Relaxed structures from a DFT study of Mn at the Σ5 (310)[001] symmetric tilt grain boundary in fcc Cu

They can include metastable forms and reference structures, such as a clean host or a free molecule. Learned potentials proposed many of the starting structures, and made any amorphous part.

A periodic cell (Cu159Mn, net moment 4.5 μB), relaxed in r2SCAN with the first 24 atoms held:
160
Lattice="7.1513 5.6536 0 -7.1513 5.6536 0 0 0 23.2678" pbc="T T T"
Cu 0.894 0.896 0
Cu -4.469 4.713 0
Cu -0.894 4.713 0
Cu 2.682 4.714 0
Cu -2.682 6.549 0
Cu 0.894 6.549 0
Cu 4.47 6.549 0
Cu -0.894 10.367 0
Cu -2.681 3.13 1.147
Cu 0.894 3.131 1.147
Cu -2.682 8.784 1.147
Cu 0.894 8.784 1.147
Cu -0.894 1.404 1.563
Cu -4.469 7.059 1.563
Cu -0.894 7.058 1.563
Cu 2.682 7.058 1.563
Cu -0.894 1.404 21.704
Cu -4.469 7.059 21.704
Cu -0.894 7.058 21.704
Cu 2.682 7.058 21.704
Cu -2.681 3.13 22.12
Cu 0.894 3.131 22.12
Cu -2.682 8.784 22.12
Cu 0.894 8.784 22.12
Cu -6.257 5.357 2.097
Cu -2.682 5.357 2.097
Cu 0.894 5.357 2.098
Cu 4.47 5.357 2.097
Cu -4.469 3.697 2.703
Cu -0.893 3.697 2.703
Cu 2.681 3.697 2.704
Cu -0.892 9.351 2.703
Cu 0.894 1.957 3.288
Cu -2.682 7.61 3.289
Cu 0.894 7.61 3.288
Cu 4.47 7.61 3.288
Cu -4.468 5.934 3.826
Cu -0.894 5.934 3.826
Cu 2.682 5.935 3.825
Cu 6.259 5.934 3.825
Cu -2.681 4.243 4.387
Cu 0.893 4.244 4.388
Cu 4.47 4.243 4.383
Cu 0.897 9.897 4.387
Cu -0.893 2.545 4.968
Cu 2.683 2.544 4.969
Cu -0.891 8.198 4.968
Cu 2.685 8.199 4.968
Cu 0.896 0.846 5.533
Cu -2.68 6.497 5.536
Cu 0.895 6.499 5.533
Cu 4.471 6.498 5.532
Cu -4.463 4.812 6.09
Cu -0.895 4.812 6.09
Cu 2.687 4.811 6.083
Cu -0.893 10.465 6.083
Cu -2.679 8.764 6.65
Cu -2.68 3.114 6.656
Cu 0.894 3.113 6.652
Cu 0.898 8.766 6.651
Cu -0.896 1.412 7.23
Cu -4.462 7.068 7.237
Cu -0.894 7.068 7.236
Cu 2.691 7.065 7.23
Cu -6.253 5.376 7.787
Cu -2.678 5.381 7.81
Cu 0.896 5.376 7.787
Cu 4.473 5.37 7.799
Cu -4.459 3.698 8.339
Cu -0.896 3.699 8.339
Cu 2.688 3.701 8.327
Cu -0.891 9.355 8.327
Cu 0.89 1.957 8.904
Cu -2.677 7.629 8.933
Cu 0.905 7.612 8.903
Cu 4.473 7.608 8.922
Cu 2.688 5.946 9.518
Cu 6.258 5.945 9.518
Cu -4.468 5.961 9.534
Cu -0.886 5.962 9.535
Cu 0.891 4.263 10.033
Cu 0.906 9.918 10.033
Cu -2.677 4.238 10.076
Cu 4.474 4.25 10.09
Cu -0.88 2.506 10.482
Cu 2.641 2.557 10.477
Cu -0.844 8.213 10.477
Cu 2.677 8.161 10.482
Cu 0.929 0.949 11.633
Cu -4.495 4.716 11.631
Cu -0.857 4.714 11.632
Cu 2.656 4.782 11.632
Mn -2.676 6.626 11.633
Cu 0.867 6.603 11.632
Cu 4.473 6.593 11.632
Cu -0.859 10.436 11.632
Cu -0.878 2.506 12.784
Cu 2.643 2.559 12.791
Cu -0.844 8.213 12.791
Cu 2.677 8.16 12.784
Cu -2.676 4.237 13.186
Cu 0.892 4.263 13.231
Cu 4.475 4.25 13.174
Cu 0.908 9.917 13.23
Cu 2.689 5.944 13.747
Cu 6.26 5.944 13.748
Cu -4.467 5.96 13.731
Cu -0.887 5.96 13.73
Cu -2.676 7.63 14.333
Cu 4.475 7.607 14.342
Cu 0.892 1.957 14.362
Cu 0.907 7.611 14.362
Cu -4.459 3.698 14.927
Cu -0.896 3.699 14.927
Cu 2.688 3.702 14.94
Cu -0.891 9.355 14.94
Cu -6.251 5.376 15.479
Cu -2.677 5.381 15.455
Cu 0.897 5.376 15.478
Cu 4.474 5.37 15.466
Cu -0.895 1.412 16.035
Cu -4.462 7.067 16.029
Cu -0.893 7.067 16.029
Cu 2.691 7.065 16.035
Cu -2.678 3.114 16.61
Cu 0.896 3.113 16.614
Cu -2.678 8.764 16.616
Cu 0.9 8.767 16.614
Cu -4.463 4.812 17.177
Cu -0.895 4.812 17.176
Cu 2.687 4.811 17.184
Cu -0.894 10.465 17.184
Cu 0.898 0.845 17.732
Cu -2.679 6.497 17.729
Cu 0.896 6.499 17.732
Cu 4.473 6.498 17.733
Cu -0.893 2.545 18.299
Cu 2.683 2.544 18.298
Cu -0.892 8.198 18.298
Cu 2.685 8.199 18.299
Cu -2.68 4.243 18.88
Cu 0.894 4.244 18.879
Cu 4.471 4.243 18.884
Cu 0.897 9.898 18.879
Cu -4.468 5.934 19.441
Cu -0.893 5.934 19.441
Cu 2.682 5.935 19.442
Cu 6.259 5.935 19.443
Cu 0.895 1.957 19.978
Cu -2.68 7.61 19.977
Cu 0.895 7.611 19.978
Cu 4.471 7.61 19.979
Cu -4.469 3.697 20.565
Cu -0.894 3.697 20.565
Cu 2.681 3.697 20.564
Cu -0.893 9.35 20.564
Cu -6.256 5.358 21.169
Cu -2.681 5.358 21.169
Cu 0.895 5.358 21.169
Cu 4.471 5.358 21.169

A periodic cell (Cu159Mn, net moment 4.4 μB), relaxed in r2SCAN with the first 24 atoms held:
160
Lattice="7.1513 5.6536 0 -7.1513 5.6536 0 0 0 23.2678" pbc="T T T"
Cu 0.894 0.896 0
Cu -4.469 4.713 0
Cu -0.894 4.713 0
Cu 2.682 4.714 0
Cu -2.682 6.549 0
Cu 0.894 6.549 0
Cu 4.47 6.549 0
Cu -0.894 10.367 0
Cu -2.681 3.13 1.147
Cu 0.894 3.131 1.147
Cu -2.682 8.784 1.147
Cu 0.894 8.784 1.147
Cu -0.894 1.404 1.563
Cu -4.469 7.059 1.563
Cu -0.894 7.058 1.563
Cu 2.682 7.058 1.563
Cu -0.894 1.404 21.704
Cu -4.469 7.059 21.704
Cu -0.894 7.058 21.704
Cu 2.682 7.058 21.704
Cu -2.681 3.13 22.12
Cu 0.894 3.131 22.12
Cu -2.682 8.784 22.12
Cu 0.894 8.784 22.12
Cu -6.257 5.355 2.096
Cu -2.681 5.355 2.096
Cu 0.894 5.355 2.097
Cu 4.469 5.354 2.098
Cu -4.469 3.693 2.703
Cu -0.893 3.693 2.703
Cu 2.682 3.693 2.704
Cu -0.893 9.347 2.703
Cu 0.895 1.951 3.287
Cu -2.681 7.604 3.287
Cu 0.894 7.605 3.287
Cu 4.47 7.604 3.283
Cu -4.468 5.928 3.824
Cu -0.893 5.928 3.824
Cu 2.682 5.926 3.825
Cu 6.259 5.926 3.824
Cu -2.68 4.235 4.384
Cu 0.895 4.235 4.386
Cu 4.471 4.232 4.387
Cu 0.895 9.889 4.385
Cu -0.895 2.533 4.963
Cu 2.686 2.535 4.968
Cu -0.893 8.189 4.968
Cu 2.688 8.187 4.963
Cu 0.895 0.834 5.53
Cu -2.68 6.488 5.532
Cu 0.895 6.488 5.53
Cu 4.471 6.483 5.525
Cu -4.462 4.799 6.084
Cu -0.895 4.798 6.085
Cu 2.687 4.796 6.087
Cu -0.893 10.45 6.086
Cu 0.89 3.097 6.641
Cu 0.903 8.752 6.64
Cu -2.68 3.092 6.651
Cu -2.679 8.75 6.664
Cu -0.9 1.396 7.226
Cu 2.694 7.05 7.226
Cu -4.461 7.052 7.231
Cu -0.895 7.053 7.231
Cu -6.251 5.359 7.781
Cu -2.678 5.354 7.794
Cu 0.893 5.357 7.782
Cu 4.472 5.358 7.806
Cu -4.455 3.679 8.333
Cu -0.901 3.677 8.334
Cu 2.681 3.679 8.334
Cu -0.885 9.334 8.332
Cu 0.888 1.947 8.884
Cu -2.676 7.585 8.945
Cu 0.908 7.602 8.883
Cu 4.472 7.586 8.94
Cu -4.468 5.933 9.512
Cu -0.885 5.933 9.513
Cu 2.658 5.945 9.522
Cu 6.287 5.946 9.52
Cu 0.886 4.237 10.037
Cu 0.911 9.894 10.036
Cu -2.677 4.235 10.076
Mn 4.475 4.208 10.199
Cu -0.875 2.51 10.491
Cu 2.608 2.484 10.486
Cu -0.808 8.14 10.486
Cu 2.669 8.165 10.49
Cu -4.477 4.771 11.628
Cu -0.876 4.769 11.628
Cu -2.676 6.625 11.6
Cu 0.92 0.98 11.714
Cu 2.585 4.806 11.663
Cu 0.878 6.632 11.71
Cu 4.472 6.598 11.656
Cu -0.787 10.465 11.662
Cu -0.898 2.541 12.789
Cu 2.709 2.573 12.779
Cu -0.909 8.227 12.778
Cu 2.698 8.195 12.788
Cu -2.676 4.271 13.189
Cu 0.87 4.259 13.247
Cu 4.475 4.312 13.164
Cu 0.929 9.914 13.245
Cu -4.452 5.981 13.728
Cu -0.902 5.981 13.727
Cu 2.675 5.973 13.76
Cu 6.273 5.973 13.761
Cu 0.909 1.976 14.34
Cu -2.676 7.647 14.348
Cu 0.89 7.63 14.339
Cu 4.475 7.628 14.352
Cu -4.451 3.713 14.938
Cu -0.904 3.714 14.938
Cu 2.692 3.72 14.932
Cu -0.895 9.374 14.931
Cu -6.244 5.393 15.476
Cu -2.677 5.397 15.461
Cu 0.889 5.394 15.476
Cu 4.473 5.391 15.47
Cu -0.887 1.428 16.036
Cu -4.462 7.084 16.03
Cu -0.893 7.084 16.03
Cu 2.683 7.082 16.035
Cu -2.678 3.125 16.62
Cu 0.897 3.125 16.609
Cu -2.678 8.782 16.615
Cu 0.897 8.779 16.608
Cu -4.463 4.825 17.18
Cu -0.895 4.825 17.18
Cu 2.682 4.825 17.18
Cu -0.89 10.478 17.18
Cu 0.9 0.857 17.733
Cu -2.679 6.51 17.732
Cu 0.894 6.51 17.733
Cu 4.473 6.509 17.733
Cu -0.89 2.554 18.301
Cu 2.683 2.555 18.299
Cu -0.892 8.209 18.299
Cu 2.682 8.208 18.301
Cu -2.68 4.252 18.882
Cu 0.894 4.251 18.878
Cu 4.471 4.252 18.88
Cu 0.897 9.905 18.878
Cu -4.468 5.941 19.442
Cu -0.893 5.941 19.442
Cu 2.682 5.941 19.441
Cu 6.259 5.941 19.441
Cu 0.896 1.962 19.979
Cu -2.68 7.616 19.978
Cu 0.895 7.616 19.979
Cu 4.471 7.616 19.979
Cu -4.47 3.702 20.566
Cu -0.893 3.701 20.566
Cu 2.682 3.701 20.565
Cu -0.893 9.355 20.565
Cu -6.256 5.361 21.169
Cu -2.68 5.36 21.17
Cu 0.896 5.36 21.168
Cu 4.471 5.36 21.168

A periodic cell (Cu160Mn, net moment 4.5 μB), relaxed in r2SCAN with the first 24 atoms held:
161
Lattice="7.1513 5.6536 0 -7.1513 5.6536 0 0 0 23.2678" pbc="T T T"
Cu 0.894 0.896 0
Cu -4.469 4.713 0
Cu -0.894 4.713 0
Cu 2.682 4.714 0
Cu -2.682 6.549 0
Cu 0.894 6.549 0
Cu 4.47 6.549 0
Cu -0.894 10.367 0
Cu -2.681 3.13 1.147
Cu 0.894 3.131 1.147
Cu -2.682 8.784 1.147
Cu 0.894 8.784 1.147
Cu -0.894 1.404 1.563
Cu -4.469 7.059 1.563
Cu -0.894 7.058 1.563
Cu 2.682 7.058 1.563
Cu -0.894 1.404 21.704
Cu -4.469 7.059 21.704
Cu -0.894 7.058 21.704
Cu 2.682 7.058 21.704
Cu -2.681 3.13 22.12
Cu 0.894 3.131 22.12
Cu -2.682 8.784 22.12
Cu 0.894 8.784 22.12
Cu -6.257 5.356 2.09
Cu -2.683 5.356 2.089
Cu 0.894 5.355 2.094
Cu 4.471 5.355 2.09
Cu -4.468 3.697 2.692
Cu -0.893 3.694 2.698
Cu 2.681 3.693 2.7
Cu -0.893 9.35 2.692
Cu 0.895 1.95 3.282
Cu -2.685 7.605 3.282
Cu 0.894 7.608 3.271
Cu 4.474 7.606 3.28
Cu -4.471 5.927 3.816
Cu -0.9 5.929 3.811
Cu 2.688 5.929 3.81
Cu 6.262 5.928 3.816
Cu -2.684 4.237 4.37
Cu 0.894 4.232 4.379
Cu 4.475 4.236 4.369
Cu 0.896 9.889 4.372
Cu -0.89 8.192 4.947
Cu 2.683 8.194 4.944
Cu -0.887 2.534 4.959
Cu 2.678 2.531 4.963
Cu 0.897 0.833 5.525
Cu -2.69 6.488 5.522
Cu 0.893 6.495 5.486
Cu 4.481 6.489 5.519
Cu -4.476 4.803 6.077
Cu -0.899 4.799 6.06
Cu 2.693 4.796 6.052
Cu -0.88 10.453 6.071
Cu -2.685 3.105 6.619
Cu -2.672 8.749 6.621
Cu 0.899 8.752 6.637
Cu 0.894 3.094 6.657
Cu -0.872 1.399 7.23
Cu 2.675 7.047 7.182
Cu -4.485 7.057 7.242
Cu -0.881 7.052 7.195
Cu 0.898 5.382 7.702
Cu 4.489 5.345 7.758
Cu -6.252 5.37 7.801
Cu -2.691 5.363 7.769
Cu -4.475 3.671 8.319
Cu -0.909 3.684 8.304
Cu 2.701 3.687 8.29
Cu -0.873 9.326 8.312
Cu 4.44 7.581 8.817
Cu -2.649 7.603 8.86
Cu 0.911 7.568 8.908
Cu 0.88 1.966 8.996
Cu -4.467 5.922 9.529
Cu 2.723 5.928 9.483
Cu 6.26 5.902 9.509
Cu -0.914 5.951 9.499
Cu 0.895 4.372 9.871
Cu -2.679 4.245 10.013
Cu 4.479 4.251 10.043
Cu 0.915 9.846 10.05
Cu -1.097 2.45 10.448
Cu 2.814 2.516 10.435
Cu 2.726 8.112 10.472
Cu -0.874 8.174 10.468
Cu 0.86 2.893 11.646
Cu -4.416 4.614 11.629
Cu -0.839 4.685 11.633
Cu 2.615 4.736 11.632
Cu -6.19 6.248 11.605
Mn -2.638 6.548 11.631
Cu 4.41 6.485 11.623
Cu 0.867 6.625 11.637
Cu -0.914 10.355 11.63
Cu -1.112 2.453 12.814
Cu 2.825 2.524 12.833
Cu 2.735 8.118 12.795
Cu -0.877 8.18 12.799
Cu 4.483 4.258 13.222
Cu 0.916 9.855 13.206
Cu -2.681 4.254 13.251
Cu 0.897 4.393 13.399
Cu -4.471 5.928 13.729
Cu 2.731 5.935 13.784
Cu 6.263 5.909 13.752
Cu -0.918 5.956 13.767
Cu 0.879 1.976 14.261
Cu -2.645 7.61 14.41
Cu 0.914 7.573 14.352
Cu 4.442 7.589 14.456
Cu -4.477 3.678 14.945
Cu -0.909 3.69 14.96
Cu 2.701 3.694 14.976
Cu -0.87 9.333 14.952
Cu 4.492 5.35 15.507
Cu -6.251 5.376 15.461
Cu -2.692 5.369 15.497
Cu 0.898 5.391 15.566
Cu -0.869 1.404 16.035
Cu -4.486 7.061 16.02
Cu -0.879 7.057 16.07
Cu 2.675 7.053 16.084
Cu -2.684 3.112 16.649
Cu 0.895 3.099 16.608
Cu -2.671 8.754 16.645
Cu 0.901 8.757 16.628
Cu -4.478 4.808 17.189
Cu -0.9 4.803 17.206
Cu 2.693 4.801 17.214
Cu -0.879 10.457 17.196
Cu 0.898 0.837 17.739
Cu -2.689 6.493 17.742
Cu 4.483 6.494 17.746
Cu 0.896 6.499 17.781
Cu -0.887 2.537 18.307
Cu 2.678 2.534 18.302
Cu -0.891 8.194 18.32
Cu 2.683 8.198 18.324
Cu -2.684 4.241 18.896
Cu 0.895 4.236 18.887
Cu 4.476 4.24 18.896
Cu 0.897 9.893 18.894
Cu -4.471 5.93 19.45
Cu -0.899 5.931 19.456
Cu 2.689 5.931 19.456
Cu 6.262 5.931 19.451
Cu 0.896 1.953 19.984
Cu -2.684 7.608 19.984
Cu 0.895 7.611 19.996
Cu 4.474 7.608 19.985
Cu -4.469 3.699 20.577
Cu -0.893 3.695 20.57
Cu 2.681 3.694 20.568
Cu -0.894 9.351 20.575
Cu -6.257 5.357 21.177
Cu -2.682 5.357 21.177
Cu 0.896 5.357 21.172
Cu 4.472 5.357 21.176

A periodic cell (Cu159Mn, net moment 4.3 μB), relaxed in r2SCAN with the first 24 atoms held:
160
Lattice="7.1513 5.6536 0 -7.1513 5.6536 0 0 0 23.2678" pbc="T T T"
Cu 0.894 0.896 0
Cu -4.469 4.713 0
Cu -0.894 4.713 0
Cu 2.682 4.714 0
Cu -2.682 6.549 0
Cu 0.894 6.549 0
Cu 4.47 6.549 0
Cu -0.894 10.367 0
Cu -2.681 3.13 1.147
Cu 0.894 3.131 1.147
Cu -2.682 8.784 1.147
Cu 0.894 8.784 1.147
Cu -0.894 1.404 1.563
Cu -4.469 7.059 1.563
Cu -0.894 7.058 1.563
Cu 2.682 7.058 1.563
Cu -0.894 1.404 21.704
Cu -4.469 7.059 21.704
Cu -0.894 7.058 21.704
Cu 2.682 7.058 21.704
Cu -2.681 3.13 22.12
Cu 0.894 3.131 22.12
Cu -2.682 8.784 22.12
Cu 0.894 8.784 22.12
Cu -6.255 5.359 2.096
Cu -2.679 5.357 2.098
Cu 0.892 5.357 2.098
Cu 4.467 5.358 2.096
Cu -4.466 3.697 2.703
Cu -0.894 3.695 2.706
Cu 2.68 3.698 2.702
Cu -0.893 9.355 2.694
Cu 0.893 1.956 3.288
Cu -2.682 7.611 3.287
Cu 0.894 7.612 3.286
Cu 4.471 7.609 3.288
Cu -4.466 5.934 3.825
Cu -0.892 5.933 3.828
Cu 2.68 5.934 3.824
Cu 6.258 5.936 3.824
Cu -2.678 4.241 4.391
Cu 0.891 4.241 4.391
Cu 4.47 4.246 4.379
Cu 0.895 9.899 4.378
Cu -0.892 2.541 4.975
Cu 2.681 2.545 4.965
Cu -0.892 8.206 4.954
Cu 2.686 8.198 4.966
Cu 0.898 0.843 5.534
Cu -2.679 6.5 5.53
Cu 0.894 6.5 5.53
Cu 4.468 6.497 5.535
Cu -4.464 4.809 6.082
Cu -0.891 4.807 6.098
Cu 2.681 4.81 6.082
Cu -0.891 10.468 6.082
Cu -2.685 8.778 6.639
Cu 0.9 8.777 6.64
Cu -2.681 3.103 6.661
Cu 0.897 3.103 6.662
Cu -0.891 1.4 7.24
Cu -4.46 7.068 7.232
Cu -0.891 7.083 7.211
Cu 2.677 7.069 7.234
Cu -6.239 5.378 7.797
Cu -2.678 5.373 7.792
Cu 0.895 5.375 7.793
Cu 4.457 5.378 7.797
Cu -4.456 3.706 8.341
Cu -0.89 3.668 8.341
Cu 2.675 3.706 8.34
Cu -0.891 9.372 8.324
Cu 0.918 1.941 8.938
Cu 4.452 7.596 8.938
Cu -2.677 7.662 8.893
Cu 0.895 7.663 8.896
Cu -4.417 5.956 9.535
Cu 2.636 5.957 9.535
Cu 6.261 5.953 9.515
Mn -0.891 5.967 9.586
Cu -2.689 4.2 10.089
Cu 0.91 4.199 10.089
Cu 4.463 4.297 10.068
Cu 0.907 9.949 10.069
Cu -0.89 2.503 10.492
Cu 2.733 2.522 10.496
Cu 2.64 8.176 10.496
Cu -0.893 8.268 10.494
Cu 0.929 0.96 11.621
Cu -4.455 4.767 11.643
Cu 2.677 4.769 11.643
Cu 4.443 6.615 11.624
Cu -0.89 10.479 11.645
Cu -0.888 4.698 11.685
Cu -2.652 6.59 11.684
Cu 0.872 6.593 11.683
Cu -0.888 2.485 12.794
Cu 2.688 2.527 12.79
Cu -0.89 8.196 12.786
Cu 2.686 8.181 12.791
Cu -2.684 4.24 13.221
Cu 0.906 4.24 13.222
Cu 4.474 4.258 13.2
Cu 0.899 9.911 13.199
Cu -4.464 5.953 13.746
Cu -0.89 5.957 13.741
Cu 2.683 5.953 13.747
Cu 6.262 5.939 13.773
Cu -2.675 7.616 14.348
Cu 0.897 7.616 14.348
Cu 0.903 1.954 14.353
Cu 4.471 7.607 14.352
Cu -4.47 3.697 14.936
Cu -0.89 3.696 14.927
Cu 2.69 3.697 14.936
Cu -0.89 9.348 14.936
Cu -6.25 5.372 15.475
Cu -2.677 5.376 15.471
Cu 0.896 5.376 15.471
Cu 4.47 5.373 15.476
Cu -0.89 1.413 16.039
Cu -4.464 7.065 16.036
Cu -0.891 7.065 16.034
Cu 2.683 7.066 16.036
Cu -2.679 3.111 16.613
Cu 0.897 3.111 16.614
Cu -2.678 8.764 16.617
Cu 0.896 8.764 16.616
Cu -4.466 4.81 17.182
Cu -0.892 4.809 17.179
Cu 2.682 4.81 17.182
Cu -0.892 10.464 17.182
Cu 0.898 0.844 17.735
Cu -2.678 6.496 17.734
Cu 0.895 6.496 17.734
Cu 4.471 6.497 17.734
Cu -0.892 2.544 18.301
Cu 2.684 2.543 18.301
Cu -0.892 8.196 18.301
Cu 2.683 8.197 18.3
Cu -2.68 4.242 18.881
Cu 0.895 4.242 18.881
Cu 4.471 4.243 18.881
Cu 0.896 9.896 18.881
Cu -4.468 5.934 19.443
Cu -0.893 5.933 19.443
Cu 2.683 5.934 19.443
Cu 6.258 5.934 19.442
Cu 0.895 1.956 19.979
Cu -2.68 7.61 19.979
Cu 0.895 7.61 19.979
Cu 4.47 7.61 19.979
Cu -4.469 3.697 20.565
Cu -0.894 3.697 20.565
Cu 2.682 3.697 20.565
Cu -0.894 9.351 20.564
Cu -6.256 5.358 21.169
Cu -2.681 5.358 21.169
Cu 0.895 5.358 21.169
Cu 4.471 5.358 21.169

A periodic cell (Cu159Mn, net moment 4.3 μB), relaxed in r2SCAN with the first 24 atoms held:
160
Lattice="7.1513 5.6536 0 -7.1513 5.6536 0 0 0 23.2678" pbc="T T T"
Cu 0.894 0.896 0
Cu -4.469 4.713 0
Cu -0.894 4.713 0
Cu 2.682 4.714 0
Cu -2.682 6.549 0
Cu 0.894 6.549 0
Cu 4.47 6.549 0
Cu -0.894 10.367 0
Cu -2.681 3.13 1.147
Cu 0.894 3.131 1.147
Cu -2.682 8.784 1.147
Cu 0.894 8.784 1.147
Cu -0.894 1.404 1.563
Cu -4.469 7.059 1.563
Cu -0.894 7.058 1.563
Cu 2.682 7.058 1.563
Cu -0.894 1.404 21.704
Cu -4.469 7.059 21.704
Cu -0.894 7.058 21.704
Cu 2.682 7.058 21.704
Cu -2.681 3.13 22.12
Cu 0.894 3.131 22.12
Cu -2.682 8.784 22.12
Cu 0.894 8.784 22.12
Cu -6.256 5.357 2.096
Cu -2.681 5.357 2.098
Cu 0.894 5.357 2.097
Cu 4.47 5.356 2.092
Cu -4.468 3.697 2.703
Cu -0.894 3.697 2.704
Cu 2.682 3.696 2.703
Cu -0.893 9.35 2.702
Cu 0.893 1.955 3.287
Cu -2.681 7.608 3.288
Cu 0.896 7.609 3.287
Cu 4.47 7.609 3.288
Cu -4.468 5.934 3.826
Cu -0.892 5.934 3.826
Cu 2.687 5.931 3.823
Cu 6.256 5.931 3.822
Cu -2.68 4.242 4.388
Cu 0.896 4.242 4.384
Cu 4.471 4.241 4.379
Cu 0.895 9.895 4.384
Cu -0.893 2.541 4.968
Cu 2.683 2.544 4.965
Cu -0.89 8.198 4.965
Cu 2.686 8.196 4.967
Cu 0.887 0.841 5.527
Cu -2.68 6.499 5.538
Cu 0.905 6.495 5.526
Cu 4.471 6.49 5.534
Cu -4.468 4.808 6.085
Cu -0.888 4.808 6.085
Cu 2.686 4.809 6.089
Cu -0.892 10.463 6.089
Cu 0.894 3.112 6.649
Cu -2.679 8.771 6.649
Cu 0.899 8.767 6.648
Cu -2.679 3.101 6.652
Cu -0.896 1.41 7.237
Cu -4.479 7.064 7.223
Cu -0.877 7.065 7.222
Cu 2.691 7.065 7.237
Cu -6.255 5.379 7.792
Cu -2.677 5.358 7.787
Cu 0.899 5.379 7.792
Cu 4.472 5.369 7.813
Cu -4.467 3.702 8.337
Cu -0.887 3.701 8.337
Cu 2.671 3.711 8.347
Cu -0.875 9.366 8.347
Cu 0.888 1.967 8.911
Cu 0.907 7.623 8.909
Cu 4.473 7.62 8.93
Mn -2.676 7.605 8.984
Cu -4.513 5.946 9.539
Cu -0.838 5.947 9.542
Cu 2.68 5.963 9.539
Cu 6.265 5.962 9.539
Cu -2.676 4.284 10.059
Cu 0.898 4.258 10.072
Cu 4.473 4.276 10.1
Cu 0.9 9.915 10.073
Cu -0.89 2.538 10.489
Cu 2.618 2.536 10.521
Cu -0.819 8.192 10.522
Cu 2.686 8.193 10.489
Cu -4.461 4.767 11.643
Cu -0.891 4.766 11.643
Cu 2.681 4.772 11.644
Cu -2.677 6.614 11.648
Cu 4.473 6.613 11.637
Cu -0.884 10.427 11.645
Cu 0.892 0.945 11.668
Cu 0.905 6.599 11.67
Cu -0.889 2.529 12.786
Cu 2.702 2.532 12.806
Cu -0.903 8.186 12.807
Cu 2.689 8.184 12.786
Cu -2.676 4.251 13.208
Cu 0.899 4.251 13.206
Cu 4.475 4.264 13.207
Cu 0.901 9.906 13.205
Cu -4.463 5.953 13.748
Cu -0.892 5.953 13.747
Cu 2.683 5.957 13.745
Cu 6.264 5.957 13.746
Cu 0.901 1.962 14.346
Cu 0.898 7.617 14.346
Cu 4.475 7.615 14.347
Cu -2.676 7.617 14.365
Cu -4.465 3.7 14.933
Cu -0.889 3.7 14.933
Cu 2.686 3.706 14.939
Cu -0.89 9.36 14.939
Cu -6.252 5.378 15.471
Cu -2.677 5.377 15.472
Cu 0.897 5.378 15.47
Cu 4.474 5.38 15.473
Cu -0.889 1.415 16.032
Cu -4.467 7.07 16.037
Cu -0.888 7.07 16.036
Cu 2.685 7.069 16.032
Cu -2.678 3.113 16.613
Cu 0.897 3.114 16.614
Cu -2.678 8.771 16.62
Cu 0.898 8.768 16.614
Cu -4.467 4.813 17.18
Cu -0.892 4.813 17.18
Cu 2.683 4.814 17.183
Cu -0.891 10.469 17.183
Cu 0.897 0.846 17.733
Cu -2.679 6.5 17.732
Cu 0.897 6.5 17.732
Cu 4.473 6.5 17.733
Cu -0.892 2.546 18.299
Cu 2.683 2.547 18.301
Cu -0.891 8.2 18.301
Cu 2.684 8.199 18.299
Cu -2.68 4.244 18.88
Cu 0.894 4.245 18.88
Cu 4.471 4.246 18.883
Cu 0.897 9.899 18.88
Cu -4.468 5.935 19.442
Cu -0.893 5.935 19.442
Cu 2.683 5.936 19.443
Cu 6.259 5.935 19.444
Cu 0.895 1.957 19.979
Cu -2.68 7.611 19.979
Cu 0.895 7.611 19.979
Cu 4.471 7.611 19.979
Cu -4.469 3.697 20.565
Cu -0.894 3.697 20.565
Cu 2.681 3.698 20.566
Cu -0.893 9.352 20.566
Cu -6.255 5.358 21.17
Cu -2.681 5.358 21.169
Cu 0.894 5.359 21.169
Cu 4.471 5.358 21.171
